Relaxed surfaces of Sc3CuSiS7 (R-3)

Miller indices refer to the conventional cell with roughly a = 9.7 Å, c = 17.7 Å. A slab's termination, or an adsorbate's site, needn't be the most stable one. Unless it was free, the lattice is the bulk crystal's, which may come from another functional.

A (0001) slab (4 Cu, 28 S, 12 Sc and 4 Si atoms), relaxed in r2SCAN:
48
Lattice="9.8537 0 0 -4.9269 8.5336 0 0 0 25.0073" pbc="T T F"
Cu 0 5.689 7.713
S 2.019 0.37 7.922
S 8.523 1.563 7.922
S 4.238 6.6 7.922
S 4.927 2.845 8.086
Si 0 0 8.173
S 1.394 4.084 8.184
S -2.087 5.284 8.184
S 0.693 7.699 8.184
Sc 6.287 1.21 9.449
Sc 2.831 2.484 9.449
Sc 5.663 4.84 9.449
Sc -0.726 3.573 9.597
Sc 2.196 6.119 9.597
Sc -1.47 7.376 9.597
S 4.19 0.812 10.904
S 7.056 3.222 10.904
S 3.535 4.499 10.904
S 0.701 1.917 11.027
S -3.617 6.968 11.027
S 2.916 8.182 11.027
S 0 5.689 11.139
Cu 4.927 2.845 11.31
Si 0 0 11.646
Si 0 5.689 13.361
Cu 4.927 2.845 13.697
S 0 0 13.868
S -0.701 3.772 13.98
S 2.011 6.041 13.98
S -1.31 7.254 13.98
S 6.319 1.19 14.104
S 2.798 2.467 14.104
S 5.664 4.877 14.104
Sc 0.726 2.117 15.41
Sc -3.457 6.846 15.41
Sc 2.731 8.104 15.41
Sc 4.191 0.849 15.558
Sc 7.023 3.205 15.558
Sc 3.567 4.479 15.558
S 2.087 0.405 16.823
S 8.46 1.605 16.823
Si 0 5.689 16.834
S 4.234 6.524 16.823
S 4.927 2.845 16.921
S 1.33 4.126 17.086
S -2.019 5.319 17.086
S 0.689 7.623 17.086
Cu 0 0 17.294
